Tetragonal LiAgPbN2 from first principles

The formula and the starting structure were drawn at random, so another structure may well be more stable.

VASP relaxed the cell in PBEsol, with PBE PAW potentials (Li_sv, N, Ag, Pb_d), a 520 eV cutoff, Gaussian smearing of 0.1 eV. A copy was also relaxed with the machine-learned potential PET-OMat-S, r2SCAN (VASP) and PBE (GPAW).

Computing times, on virtual CPUs of a shared server
Method | k-points | One run
PBEsol (VASP) | 11×11×8 | not given
PBE (GPAW) | 11×11×8 | 3.2 min on 2 CPUs
r2SCAN (VASP) | 11×11×8 | not given
HSE06 (VASP) | 6×6×5 | not given
PET-OMat-S | n/a | under 1 s on 1 CPU
One run is the wall time to compute the 5-atom cell from scratch, at fixed geometry with those k-points, plus any analysis of its bands, orbitals and charges, which differs between methods.

Property | PBEsol | PET-OMat-S | r2SCAN | PBE
Formation energy (eV/atom) | 0.571 | 0.584 | 0.550 | 0.653
Volume per atom (Å³) | 14.78 | 15.66 | 15.18 | 15.61
Bulk modulus (GPa) | 85 | 70 | n/a | n/a
Shear modulus (GPa) | 35 | 15 | n/a | n/a
Debye temperature from elasticity (K) | 286 | 194 | n/a | n/a
Highest TO phonon at Γ (cm⁻¹) | 458 | 452 | n/a | n/a

It has no band gap in PBEsol.

At 0 K, PBEsol finds no imaginary vibration at the zone centre, though PET-OMat-S finds a vibration that is very soft or unstable. In PBEsol it is unstable against its elements.

The crystal is tetragonal (P-4m2). Its primitive cell in extended XYZ format, in Å:
5
Lattice="3.8362 0 0 0 3.8362 0 0 0 5.0212" pbc="T T T"
Li 0 0 2.511
N 1.918 0 1.382
N 0 1.918 3.639
Ag 0 0 0
Pb 1.918 1.918 2.511